Relaxed point defects in Zn8Se7S (F-43m)

Each is one defect in a periodic cell, named by the atoms that it adds and removes. Nearby atoms may have rearranged, and its site needn't be the most stable one. Unless it was free, the lattice is the bulk crystal's, which may come from another functional.

N in place of one Se atom (NS4Se27Zn32, charge +1), relaxed in r2SCAN:
64
Lattice="0 11.2632 0 -11.2632 0 0 0 0 11.2632" pbc="T T T"
S -0.02 5.625 0.035
Se -2.825 8.422 0.024
Se -11.242 0.001 0.057
Se -8.449 8.458 0.069
Se -2.962 2.757 0.173
Se -5.699 5.467 0.173
Zn -6.865 9.926 1.209
Zn -9.796 1.54 1.259
Zn -1.38 4.198 1.368
Zn -9.823 6.912 1.396
Zn -4.289 7.028 1.408
Zn -1.49 9.918 1.426
Zn -4.715 1.371 1.497
Zn -7.04 3.729 1.553
Se -7.803 0.61 2.419
N -6.382 2.032 2.451
Se -2.942 0.075 2.797
Se -11.221 2.803 2.805
Se -8.363 5.497 2.801
Se -2.795 5.651 2.807
Se -11.243 8.466 2.779
Se -5.646 8.493 2.806
Zn -1.388 1.372 4.16
Zn -9.84 4.228 4.242
Zn -6.994 6.982 4.162
Zn -1.382 7.068 4.23
Zn -4.196 9.851 4.237
Zn -6.706 1.694 4.392
Zn -10.176 9.657 4.544
Zn -3.947 4.612 4.602
S -0.028 0.051 5.629
Se -2.803 2.794 5.621
Se -8.412 8.451 5.582
Se -5.582 0.009 5.686
Se -8.403 2.842 5.67
Se -11.255 5.636 5.655
S -5.65 5.682 5.658
Se -2.803 8.45 5.671
Zn -9.876 1.394 7.026
Zn -9.835 7.075 7.046
Zn -1.363 9.917 7.032
Zn -4.194 1.419 7.109
Zn -1.41 4.227 7.078
Zn -6.997 4.292 7.058
Zn -4.256 7.034 7.068
Zn -7.037 9.851 7.061
Se -5.608 2.852 8.446
Se -8.481 11.234 8.426
Se -2.762 0.015 8.472
Se -0.043 2.799 8.477
Se -2.831 5.626 8.494
Se -8.439 5.684 8.455
Se -5.658 8.406 8.496
Se -0.013 8.446 8.465
Zn -7.003 1.355 9.793
Zn -9.964 4.353 9.817
Zn -4.186 9.843 9.824
Zn -4.218 4.222 9.944
Zn -1.368 6.999 9.923
Zn -9.858 9.84 9.878
Zn -1.464 1.439 9.982
Zn -7.027 6.972 9.986
Se -8.475 2.882 11.037
S -5.576 11.236 11.062

N in place of one Se atom (NS4Se27Zn32, atomic moments summing to 0.7 μB), loosely relaxed in r2SCAN:
64
Lattice="0 11.2632 0 -11.2632 0 0 0 0 11.2632" pbc="T T T"
Se -8.522 2.743 0.025
Se -5.656 5.642 0.021
S -0.008 5.643 0.004
Se -8.496 8.481 0.011
Se -2.755 8.509 0.018
S -5.657 11.255 0.007
Se -2.827 2.813 0.05
N -11.046 11.038 0.226
Zn -10.062 1.139 1.203
Zn -1.144 10.056 1.208
Zn -4.28 1.32 1.392
Zn -7.083 4.18 1.403
Zn -1.33 4.273 1.393
Zn -9.89 7.013 1.384
Zn -4.186 7.076 1.403
Zn -7.023 9.879 1.384
Se -11.252 2.744 2.749
Se -5.636 2.796 2.814
Se -8.458 5.623 2.82
Se -2.82 5.614 2.817
Se -5.638 8.444 2.818
Se -0.007 8.483 2.779
Se -2.755 11.245 2.754
Se -8.496 11.252 2.783
Zn -7.079 1.402 4.199
Zn -1.377 1.374 4.231
Zn -9.869 4.179 4.185
Zn -1.409 7.06 4.201
Zn -9.89 9.878 4.249
Zn -4.186 9.859 4.186
Zn -4.276 4.258 4.26
Zn -7.007 6.997 4.264
Se -8.465 2.803 5.645
Se -2.82 2.805 5.627
Se -11.251 5.641 5.622
S -5.642 5.625 5.638
Se -8.457 8.441 5.639
Se -2.82 8.444 5.648
Se -5.656 11.243 5.62
S -0.008 11.258 5.62
Zn -9.876 1.319 6.992
Zn -4.246 1.403 7.028
Zn -1.406 4.233 7.03
Zn -7.014 4.26 7.002
Zn -4.276 7.003 7.005
Zn -1.331 9.869 6.989
Zn -9.868 7.077 7.084
Zn -7.083 9.859 7.082
Se -11.218 2.814 8.448
Se -2.827 11.213 8.45
Se -5.656 2.803 8.461
Se -8.464 5.616 8.46
Se -2.819 5.636 8.458
Se -5.637 8.448 8.466
Se -11.252 8.515 8.518
Se -8.521 11.238 8.519
Zn -1.623 1.617 9.646
Zn -7.043 1.368 9.895
Zn -4.245 4.235 9.86
Zn -9.875 4.271 9.944
Zn -1.377 7.033 9.889
Zn -7.08 7.063 9.861
Zn -4.28 9.87 9.942
Zn -10.062 10.061 10.125

N in place of one Se atom (NS8Se55Zn64, charge -1), relaxed in r2SCAN:
128
Lattice="-11.2632 0 11.2632 0 11.2632 11.2632 -11.2632 11.2632 0" pbc="T T T"
Se -5.62 2.813 2.812
Se -8.454 5.646 2.81
Se -2.813 5.622 2.812
Se -5.644 8.453 2.81
Zn -9.895 9.891 4.22
Zn -12.635 12.632 4.222
Zn -4.262 4.261 4.262
Zn -7.002 7.001 4.261
Se -8.452 2.813 5.642
Se -2.813 2.813 5.62
S -5.633 5.633 5.632
Se -14.077 8.451 5.629
Se -8.454 8.453 5.618
Se -2.812 8.453 5.643
S -11.265 11.265 5.62
Se -8.45 14.078 5.628
Zn -7.002 4.26 7.001
Zn -9.852 7.036 7.036
Zn -4.262 7.001 7.002
Zn -7.037 9.85 7.036
Zn -12.627 9.897 6.99
Zn -9.898 12.626 6.99
Zn -15.49 12.673 7.037
Zn -12.675 15.488 7.037
Se -11.27 8.448 8.447
Se -16.896 8.45 8.449
Se -14.08 11.258 8.446
Se -8.447 11.27 8.446
Se -11.257 14.081 8.446
Se -5.63 14.078 8.449
Se -8.449 16.897 8.448
Se -5.643 2.813 8.45
Se -14.077 5.63 8.45
Se -8.452 5.622 8.451
Se -2.812 5.646 8.451
Se -5.62 8.453 8.451
Zn -9.892 4.22 9.891
Zn -12.628 6.99 9.899
Zn -7.037 7.036 9.851
Zn -9.851 9.849 9.851
Zn -15.535 9.897 9.899
Zn -4.223 9.891 9.893
Zn -18.305 12.633 9.89
Zn -6.991 12.626 9.898
Zn -12.675 12.674 9.85
Zn -15.489 15.488 9.851
Zn -9.898 15.534 9.898
Zn -12.633 18.304 9.892
S -11.264 5.621 11.262
Se -14.08 8.448 11.257
Se -8.448 8.447 11.269
S -16.906 11.266 11.261
Se -11.264 11.264 11.263
S -5.622 11.264 11.263
N -0.003 11.259 11.262
Se -19.779 14.012 11.281
Se -14.08 14.08 11.269
Se -8.447 14.081 11.257
Se -16.895 16.896 11.279
S -11.265 16.906 11.261
Se -14.014 19.777 11.283
Zn -21.395 12.392 12.393
Zn -12.4 21.389 12.393
Zn -12.635 4.223 12.634
Zn -9.899 6.989 12.627
Zn -18.304 9.892 12.631
Zn -6.991 9.898 12.627
Zn -15.535 12.626 12.628
Zn -4.223 12.633 12.634
Zn -12.627 15.534 12.627
Zn -9.894 18.305 12.632
Zn -15.49 7.036 12.675
Zn -12.676 9.849 12.675
Zn -9.851 12.674 12.675
Zn -18.348 15.441 12.653
Zn -7.037 15.489 12.675
Zn -15.443 18.345 12.656
Se -19.78 11.284 14.008
Se -22.509 14.012 14.009
Se -11.287 19.779 14.009
Se -14.013 22.507 14.011
Se -8.452 5.629 14.076
Se -11.258 8.448 14.079
Se -5.631 8.451 14.076
Se -14.08 11.269 14.079
Se -8.448 11.258 14.079
Se -16.898 14.077 14.075
Se -11.269 14.08 14.079
Se -14.077 16.897 14.077
Zn -18.349 12.652 15.441
Zn -21.137 15.44 15.442
Zn -12.655 18.346 15.442
Zn -15.442 21.134 15.442
Zn -12.675 7.036 15.489
Zn -15.49 9.85 15.489
Zn -9.9 9.897 15.535
Zn -12.628 12.626 15.535
Zn -7.037 12.674 15.489
Zn -15.524 15.521 15.523
Zn -9.852 15.489 15.489
Zn -18.267 18.264 15.523
Se -8.451 8.451 16.896
Se -16.896 11.282 16.893
S -11.263 11.265 16.906
Se -14.077 14.077 16.897
Se -22.511 16.897 16.894
S -16.894 16.897 16.893
Se -11.281 16.897 16.895
Se -16.896 22.511 16.894
Zn -12.633 9.891 18.303
Zn -9.891 12.633 18.305
Zn -15.444 12.653 18.347
Zn -12.655 15.441 18.347
Zn -18.264 15.523 18.263
Zn -21.134 18.344 18.346
Zn -15.523 18.264 18.266
Zn -18.346 21.132 18.346
Se -14.012 11.283 19.777
Se -11.284 14.012 19.777
Se -22.504 19.779 19.777
Se -19.777 22.506 19.775
Zn -15.443 15.441 21.137
Zn -18.347 18.346 21.134
Zn -12.398 12.392 21.39
Zn -21.395 21.39 21.391
Se -14.011 14.012 22.507
Se -16.896 16.897 22.509
Se -19.779 19.781 22.502

Bi in place of one S atom (BiS3Se28Zn32, charge +1, atomic moments summing to 1.5 μB), relaxed in r2SCAN:
64
Lattice="0 11.2632 0 -11.2632 0 0 0 0 11.2632" pbc="T T T"
Se -8.46 2.803 0.007
Se -2.818 2.812 0.003
S -0.002 5.626 0.002
Se -8.451 8.446 0.002
S -5.636 11.26 0.002
Se -0.004 11.26 0.003
Zn -4.244 1.345 1.337
Zn -1.33 4.235 1.329
Zn -9.917 7.018 1.337
Zn -7.028 9.932 1.33
Zn -9.858 1.405 1.41
Zn -7.044 4.219 1.387
Zn -4.217 7.045 1.368
Zn -1.407 9.855 1.404
Se -2.737 5.662 2.734
Se -5.6 8.525 2.734
Se -2.808 0.012 2.805
Se -5.642 2.781 2.784
Se -0.004 2.811 2.815
Se -8.481 5.62 2.785
Se -11.25 8.454 2.805
Se -8.452 11.259 2.815
Zn -3.999 4.079 3.996
Zn -7.183 7.264 3.996
Zn -1.34 1.343 4.239
Zn -7.053 1.403 4.231
Zn -9.86 4.209 4.232
Zn -1.373 7.045 4.215
Zn -9.919 9.922 4.24
Zn -4.218 9.89 4.215
Se -5.636 0 5.633
Se -8.519 2.743 5.642
Se -2.788 2.782 5.639
Se 0.001 5.627 5.633
Se -8.48 8.474 5.639
Se -2.739 8.524 5.597
S -0.004 11.259 5.631
Bi -5.671 5.591 5.668
Zn -9.93 1.332 7.024
Zn -1.389 4.218 7.042
Zn -7.045 9.874 7.042
Zn -1.332 9.931 7.023
Zn -4.233 1.402 7.051
Zn -9.861 7.029 7.051
Zn -7.189 4.074 7.189
Zn -3.999 7.264 7.183
Se -0.005 8.446 8.45
Se -2.816 11.258 8.45
Se -5.644 2.742 8.517
Se -0.009 2.801 8.457
Se -8.521 5.618 8.517
Se -2.789 5.62 8.479
Se -5.643 8.474 8.479
Se -8.461 11.254 8.458
Zn -7.029 1.333 9.928
Zn -1.412 1.405 9.858
Zn -9.93 4.233 9.928
Zn -4.235 4.207 9.858
Zn -7.055 7.027 9.858
Zn -1.339 7.016 9.915
Zn -9.859 9.851 9.858
Zn -4.246 9.923 9.915
Se -2.808 8.454 11.245
Se -5.635 5.626 11.259

Bi in place of one S atom (BiS3Se28Zn32, charge +3), relaxed in r2SCAN:
64
Lattice="0 11.2632 0 -11.2632 0 0 0 0 11.2632" pbc="T T T"
Se -8.474 2.789 0.001
Se -2.827 2.805 0.004
Se -8.46 8.438 0.003
Se -0.014 11.251 0
Zn -4.244 1.338 1.334
Zn -1.334 4.228 1.325
Zn -9.925 7.022 1.334
Zn -4.225 7.038 1.342
Zn -7.036 9.93 1.322
Zn -9.867 1.398 1.407
Zn -7.059 4.206 1.366
Zn -1.411 9.852 1.4
Se -2.744 5.675 2.728
Se -5.587 8.523 2.723
Se -2.816 0.014 2.805
Se -5.67 2.798 2.817
Se -0.015 2.808 2.816
Se -8.466 5.596 2.816
Se -11.25 8.447 2.805
Se -8.456 11.249 2.814
Zn -3.951 4.053 3.925
Zn -7.202 7.31 3.924
Zn -1.342 1.339 4.229
Zn -1.364 7.036 4.213
Zn -9.925 9.922 4.228
Zn -4.229 9.902 4.211
Zn -7.074 1.385 4.251
Zn -9.879 4.192 4.251
Se -8.517 2.748 5.645
Se -2.838 2.802 5.648
Se -0.018 5.614 5.631
Se -8.46 8.425 5.644
Se -2.75 8.516 5.579
Se -5.651 11.246 5.631
S -0.006 11.257 5.633
Bi -5.685 5.588 5.664
Zn -9.932 1.331 7.034
Zn -4.267 1.384 7.05
Zn -1.389 4.209 7.042
Zn -9.879 6.999 7.048
Zn -7.056 9.874 7.041
Zn -1.332 9.932 7.022
Zn -7.191 4.071 7.198
Zn -3.939 7.323 7.219
Se -0.014 8.429 8.435
Se -2.834 11.249 8.436
Se -5.657 2.736 8.511
Se -0.021 2.793 8.457
Se -8.528 5.607 8.509
Se -2.837 5.594 8.455
Se -5.67 8.426 8.454
Se -8.47 11.242 8.457
Zn -7.042 1.325 9.923
Zn -1.422 1.395 9.851
Zn -9.939 4.222 9.924
Zn -4.266 4.185 9.871
Zn -7.08 6.998 9.871
Zn -1.344 7.015 9.908
Zn -9.87 9.843 9.851
Zn -4.249 9.919 9.908
Se -2.817 8.447 11.231
Se -5.649 5.615 11.259
S -0.011 5.62 11.261
S -5.645 11.253 11.259

Bi in place of one S atom (BiS3Se28Zn32, charge +2, atomic moments summing to 2.2 μB), relaxed in r2SCAN:
64
Lattice="0 11.2632 0 -11.2632 0 0 0 0 11.2632" pbc="T T T"
Se -2.813 2.809 0.004
S -0.002 5.633 0.001
Se -8.453 8.45 0.003
S -5.63 11.261 0.001
Se -0.002 11.261 -0.001
Zn -4.231 1.336 1.333
Zn -1.332 4.233 1.332
Zn -9.927 7.032 1.333
Zn -7.029 9.931 1.332
Zn -9.857 1.406 1.402
Zn -7.042 4.22 1.366
Zn -4.217 7.045 1.374
Zn -1.404 9.86 1.403
Se -2.811 0.003 2.809
Se -5.656 2.766 2.766
Se -0.005 2.808 2.809
Se -8.496 5.606 2.766
Se -2.768 5.651 2.764
Se -11.26 8.452 2.808
Se -5.611 8.495 2.764
Se -8.456 11.258 2.809
Zn -3.959 3.959 3.954
Zn -7.303 7.303 3.954
Zn -1.334 1.336 4.228
Zn -7.04 1.375 4.216
Zn -9.887 4.222 4.216
Zn -1.377 7.045 4.215
Zn -9.927 9.929 4.228
Zn -4.218 9.885 4.215
Se -8.493 2.769 5.604
Bi -5.614 5.648 5.61
Se -0.001 5.632 5.628
Se -2.767 8.495 5.608
Se -5.631 11.261 5.628
S -0.003 11.261 5.627
Se -2.77 2.766 5.652
Se -8.496 8.493 5.651
Zn -9.926 1.337 7.018
Zn -4.219 1.376 7.038
Zn -1.371 4.22 7.04
Zn -9.886 7.044 7.037
Zn -7.042 9.891 7.04
Zn -1.333 9.93 7.026
Zn -7.317 3.945 7.312
Zn -3.96 7.302 7.296
Se -8.454 0.007 8.451
Se -11.256 2.808 8.451
Se -5.609 2.768 8.489
Se -2.768 5.609 8.493
Se -8.494 5.653 8.489
Se -5.653 8.494 8.493
Se -0.005 8.452 8.453
Se -2.809 11.259 8.453
Zn -7.022 1.336 9.925
Zn -1.403 1.409 9.856
Zn -9.927 4.241 9.925
Zn -4.219 4.222 9.881
Zn -7.04 7.043 9.881
Zn -1.334 7.033 9.926
Zn -9.855 9.86 9.855
Zn -4.229 9.929 9.926
Se -8.456 2.807 11.254
Se -5.63 5.632 11.261
Se -2.81 8.453 11.258

Bi in place of one S atom (BiS7Se56Zn64, charge -1), relaxed in r2SCAN:
128
Lattice="-11.2632 0 11.2632 0 11.2632 11.2632 -11.2632 11.2632 0" pbc="T T T"
Se -0.001 0.002 0
Se -2.814 2.817 0.007
Se -8.45 8.453 0.01
Se -2.813 0.013 2.812
Se -5.626 2.817 2.815
Se -0.009 2.817 2.813
Se -8.448 5.639 2.815
Se -2.815 5.628 2.815
Se -5.637 8.449 2.815
Se -11.252 8.453 2.813
Se -8.449 11.257 2.813
Zn -4.261 4.261 4.261
Zn -7.001 7.001 4.262
Zn -9.895 9.896 4.257
Zn -12.629 12.63 4.256
Se -5.631 0 5.631
Se -8.448 2.817 5.638
Se -2.816 2.817 5.625
Se -11.264 5.633 5.63
S -5.631 5.633 5.631
Se -8.447 8.449 5.625
Se -2.815 8.449 5.637
Se -14.015 8.512 5.636
S -11.263 11.265 5.618
Se -8.511 14.016 5.637
Zn -7 4.262 7.001
Zn -9.857 7.041 7.042
Zn -4.261 7.001 7.001
Zn -12.605 9.92 6.997
Zn -7.041 9.856 7.041
Zn -9.919 12.606 6.998
Zn -15.484 12.669 7.042
Zn -12.669 15.484 7.041
Se -11.255 2.816 8.449
Se -5.638 2.817 8.447
Se -8.447 5.627 8.447
Se -2.816 5.639 8.447
Se -5.625 8.449 8.447
Se -11.264 8.453 8.45
Se -0.01 8.453 8.449
Se -14.075 11.263 8.45
Se -2.814 11.257 8.448
Se -8.451 0.011 8.45
Se -14.018 5.642 8.506
Se -16.889 8.512 8.51
Se -8.451 11.266 8.45
Se -5.639 14.018 8.509
Se -11.262 14.077 8.451
Se -8.514 16.893 8.514
Zn -12.674 12.674 9.85
Zn -9.896 4.256 9.896
Zn -12.606 6.995 9.917
Zn -7.041 7.041 9.857
Zn -15.527 9.92 9.919
Zn -9.849 9.85 9.851
Zn -4.257 9.896 9.895
Zn -18.27 12.63 9.897
Zn -6.996 12.607 9.918
Zn -15.484 15.483 9.857
Zn -9.92 15.526 9.92
Zn -12.63 18.269 9.896
Se -8.45 2.816 11.255
Se -16.895 5.633 11.262
S -11.263 5.622 11.262
Se -5.631 5.633 11.264
Se -14.075 8.453 11.259
Se -8.45 8.453 11.265
Se -2.813 8.453 11.252
S -16.908 11.265 11.262
Se -11.262 11.264 11.262
S -5.619 11.265 11.262
Se -14.074 14.077 11.263
Se -8.451 14.077 11.261
S -11.263 16.911 11.262
Zn -12.629 4.258 12.629
Zn -9.917 6.995 12.607
Zn -18.268 9.896 12.63
Zn -6.996 9.919 12.606
Zn -15.527 12.605 12.605
Zn -4.256 12.631 12.629
Zn -12.604 15.526 12.605
Zn -9.895 18.269 12.63
Zn -15.483 7.042 12.668
Zn -12.674 9.849 12.675
Zn -21.116 12.673 12.674
Zn -9.849 12.674 12.674
Zn -18.304 15.483 12.687
Zn -7.041 15.484 12.669
Zn -15.483 18.305 12.686
Zn -12.674 21.115 12.674
Se -8.506 5.641 14.018
Se -5.636 8.511 14.016
Se -16.886 14.016 14.014
Se -14.013 16.891 14.013
Se -11.26 8.453 14.075
Se -14.074 11.266 14.073
Se -8.45 11.263 14.075
Se -11.263 14.076 14.073
Zn -15.408 15.41 15.409
Zn -18.375 18.379 15.414
Zn -12.668 7.042 15.484
Zn -15.483 9.857 15.484
Zn -9.918 9.92 15.528
Zn -12.604 12.605 15.527
Zn -18.304 12.686 15.484
Zn -7.041 12.668 15.485
Zn -21.102 15.484 15.483
Zn -9.856 15.483 15.484
Zn -12.685 18.305 15.483
Zn -15.483 21.102 15.483
Se -11.262 5.633 16.895
Se -8.51 8.512 16.889
Se -16.894 11.266 16.894
S -11.262 11.265 16.908
Se -14.014 14.016 16.886
Bi -16.89 16.895 16.892
Zn -12.63 9.897 18.268
Zn -9.897 12.63 18.27
Zn -15.484 12.686 18.304
Zn -12.687 15.483 18.305
Zn -21.105 18.307 18.306
Zn -18.306 21.103 18.306
Zn -18.382 15.414 18.379
Zn -15.412 18.38 18.376
Zn -12.674 12.673 21.116
Zn -15.484 15.485 21.101
Zn -18.305 18.306 21.105
Zn -21.117 21.116 21.117

Bi in place of one S atom (BiS7Se56Zn64, atomic moments summing to 0.7 μB), loosely relaxed in r2SCAN:
128
Lattice="-11.2632 0 11.2632 0 11.2632 11.2632 -11.2632 11.2632 0" pbc="T T T"
Se -2.807 0.015 2.812
Se -5.624 2.819 2.816
Se -8.442 5.639 2.82
Se -2.817 5.627 2.815
Se -11.244 8.446 2.81
Se -5.635 8.447 2.82
Se -8.445 11.244 2.804
Zn -4.263 4.265 4.262
Zn -6.996 7 4.266
Zn -9.886 9.889 4.262
Zn -12.628 12.636 4.257
Se -5.629 0.009 5.635
Se -8.445 2.823 5.639
Se -2.818 2.818 5.621
Se -11.255 5.641 5.637
S -5.632 5.634 5.631
Se -0.012 5.631 5.626
Se -8.443 8.447 5.628
Se -2.82 8.446 5.635
Se -13.997 8.535 5.636
S -11.261 11.263 5.615
Se -5.631 11.257 5.633
Se -8.527 13.999 5.618
Zn -6.998 4.268 7.001
Zn -4.266 7 6.997
Zn -9.851 7.051 7.05
Zn -12.589 9.94 7.021
Zn -7.048 9.854 7.047
Zn -9.937 12.596 7.012
Zn -15.48 12.677 7.045
Zn -12.679 15.481 7.04
Se -8.443 0.007 8.449
Se -5.638 2.822 8.448
Se -8.444 5.632 8.448
Se -2.822 5.638 8.442
Se -5.629 8.447 8.443
Se -11.264 19.704 8.444
Se -11.244 2.815 8.453
Se -14.006 5.643 8.519
Se -16.873 8.494 8.488
Se -11.265 8.455 8.457
Se -2.803 11.246 8.453
Se -14.075 11.271 8.46
Se -8.457 11.268 8.454
Se -5.621 14.005 8.528
Se -11.265 14.082 8.453
Se -8.458 16.877 8.454
Zn -15.486 15.487 9.849
Zn -9.885 4.266 9.895
Zn -12.595 7.011 9.936
Zn -7.049 7.052 9.854
Zn -15.518 9.915 9.918
Zn -9.859 9.855 9.857
Zn -4.262 9.888 9.892
Zn -18.262 12.633 9.894
Zn -7.015 12.597 9.935
Zn -12.68 12.684 9.863
Zn -9.907 15.528 9.903
Zn -12.634 18.262 9.886
Se -14.071 2.82 11.27
Se -8.446 2.817 11.253
Se -16.89 5.639 11.271
S -11.263 5.619 11.262
Se -5.634 5.64 11.255
Se -19.701 8.441 11.261
Se -2.811 8.445 11.253
Se -14.075 8.456 11.265
Se -8.461 8.454 11.267
Se -22.521 11.263 11.265
S -16.905 11.265 11.264
Se -11.274 11.268 11.267
S -5.617 11.265 11.262
Se -14.088 14.088 11.28
Se -8.459 14.082 11.263
S -11.264 16.906 11.265
Zn -12.632 4.263 12.634
Zn -9.937 7.007 12.6
Zn -18.258 9.883 12.629
Zn -7.021 9.938 12.593
Zn -15.528 12.604 12.606
Zn -4.256 12.636 12.63
Zn -12.621 15.532 12.619
Zn -9.878 18.262 12.631
Zn -15.479 7.045 12.676
Zn -12.684 9.858 12.678
Zn -21.111 12.675 12.674
Zn -9.872 12.684 12.676
Zn -18.319 15.51 12.658
Zn -7.039 15.484 12.672
Zn -15.504 18.326 12.665
Zn -12.669 21.114 12.675
Se -8.521 5.639 14.009
Se -5.64 8.533 14.009
Se -16.927 14.032 14.028
Se -11.269 2.818 14.072
Se -11.27 8.457 14.074
Se -14.085 11.278 14.082
Se -8.465 11.271 14.074
Se -11.284 14.092 14.088
Se -14.062 16.917 14.063
Zn -15.331 15.277 15.329
Zn -18.389 18.397 15.343
Zn -12.678 7.043 15.478
Zn -15.483 9.849 15.483
Zn -9.925 9.917 15.52
Zn -18.317 12.648 15.493
Zn -12.614 12.611 15.529
Zn -7.043 12.674 15.481
Zn -21.125 15.491 15.481
Zn -9.85 15.489 15.488
Zn -12.654 18.327 15.502
Zn -15.482 21.124 15.487
Se -8.491 8.493 16.877
S -11.269 11.271 16.907
Se -14.031 14.036 16.932
Bi -16.931 16.929 16.924
Zn -12.631 9.884 18.262
Zn -9.884 12.632 18.264
Zn -15.491 12.651 18.327
Zn -12.648 15.503 18.331
Zn -21.114 18.297 18.29
Zn -18.298 21.109 18.303
Zn -18.373 15.286 18.369
Zn -15.333 18.396 18.374
Zn -12.667 12.674 21.119
Zn -15.476 15.497 21.123
Zn -18.289 18.302 21.103
Zn -21.113 21.112 21.116

Si in place of one Se atom (S4Se27SiZn32, charge +2), loosely relaxed in r2SCAN:
64
Lattice="0 11.2632 0 -11.2632 0 0 0 0 11.2632" pbc="T T T"
Se -11.23 0.03 0.021
Se -8.312 2.846 0.035
Se -2.87 2.848 0.03
Se -8.439 8.405 0.033
Zn -3.992 1.051 1.089
Zn -6.655 4.29 1.147
Zn -9.9 6.931 1.305
Zn -9.769 1.421 1.408
Zn -1.305 4.216 1.361
Zn -4.17 7.116 1.379
Zn -1.318 9.842 1.424
Zn -7.018 9.87 1.409
Se -2.73 5.679 2.735
Se -8.408 0.015 2.845
Se -0.001 2.769 2.801
Se -11.162 8.411 2.806
Se -5.638 8.407 2.814
Se -2.811 11.223 2.841
Se -8.489 5.429 2.873
Si -6.515 3.693 3.368
Zn -7.105 7.008 4.139
Zn -1.299 1.318 4.243
Zn -1.35 7.079 4.197
Zn -4.324 9.886 4.226
Zn -7.201 1.606 4.265
Zn -9.992 4.144 4.345
Zn -9.832 9.888 4.271
Zn -3.803 4.455 4.419
S -5.923 5.043 5.093
Se -5.68 0.131 5.552
Se -2.734 2.753 5.648
Se -8.401 8.417 5.628
Se -2.81 8.493 5.572
S -0.007 11.19 5.633
Se -0.034 5.674 5.663
Se -8.738 2.7 5.827
Zn -7.031 9.946 6.949
Zn -4.226 1.391 7.041
Zn -7.148 4.069 7.008
Zn -9.835 7.049 7.047
Zn -1.354 9.882 7.012
Zn -1.32 4.189 7.059
Zn -10.048 1.218 7.167
Zn -3.871 7.373 7.36
Se -5.632 2.799 8.428
Se -8.419 5.615 8.41
Se -5.643 8.533 8.408
Se -2.807 11.261 8.449
Se -2.743 5.605 8.453
Se -11.254 8.436 8.458
Se -8.441 11.21 8.489
Se -0.013 2.805 8.552
Zn -4.226 4.22 9.784
Zn -7.08 7.104 9.76
Zn -7.003 1.363 9.868
Zn -1.435 1.409 9.901
Zn -9.799 4.231 9.903
Zn -1.301 6.985 9.922
Zn -9.856 9.825 9.898
Zn -4.242 9.899 9.894
Se -5.507 5.815 11.079
S -11.232 5.567 11.245
Se -2.745 8.483 11.246
S -5.658 11.22 11.26

Si in place of one Se atom (S4Se27SiZn32, charge +4), relaxed in r2SCAN:
64
Lattice="0 11.2632 0 -11.2632 0 0 0 0 11.2632" pbc="T T T"
S -0.047 5.64 0.044
S -5.624 11.219 0.046
Se -2.846 2.81 0.081
Se -8.456 8.422 0.083
Zn -4.294 1.334 1.395
Zn -1.403 4.299 1.405
Zn -9.932 6.971 1.393
Zn -4.256 7.01 1.444
Zn -6.966 9.863 1.407
Zn -6.876 4.389 1.609
Zn -9.624 1.641 1.745
Zn -1.756 9.513 1.747
Se -5.649 2.767 2.841
Se -0.074 2.802 2.83
Se -8.499 5.617 2.84
Se -8.464 11.192 2.831
Se -2.857 0.008 2.855
Se -2.854 5.602 2.851
Se -11.258 8.411 2.853
Se -5.665 8.411 2.852
Zn -7.078 1.382 4.229
Zn -9.886 4.19 4.228
Zn -1.387 1.335 4.284
Zn -4.292 4.235 4.292
Zn -7.031 6.971 4.292
Zn -1.447 7.011 4.251
Zn -4.257 9.819 4.253
Zn -9.932 9.88 4.284
Se -5.655 0.01 5.643
Se -8.45 2.819 5.628
Se -2.838 2.761 5.644
Se -11.256 5.613 5.644
S -5.646 5.618 5.647
Se -8.504 8.429 5.643
S -0.044 11.223 5.622
Se -2.854 8.412 5.661
Zn -9.915 1.347 6.797
Zn -1.631 4.409 6.855
Zn -6.864 9.643 6.862
Zn -7 4.268 6.987
Zn -4.291 6.972 7.03
Zn -1.404 9.864 6.958
Zn -4.238 1.377 7.063
Zn -9.889 7.031 7.064
Se -5.629 2.824 8.433
Se -8.444 5.637 8.433
Se -8.53 0.108 8.539
Se -11.152 2.725 8.546
Se -2.842 5.616 8.502
Se -5.65 8.423 8.5
Se -0.084 8.426 8.452
Se -2.843 11.185 8.452
Zn -1.799 1.667 9.599
Zn -9.604 9.474 9.603
Zn -6.782 1.355 9.914
Zn -4.242 4.194 9.885
Zn -9.91 4.48 9.915
Zn -7.075 7.027 9.883
Zn -1.392 6.974 9.929
Zn -4.293 9.874 9.928
Si -10.086 1.169 10.126
Se -8.502 2.761 11.163
Se -5.654 5.617 11.256
Se -2.859 8.409 11.252
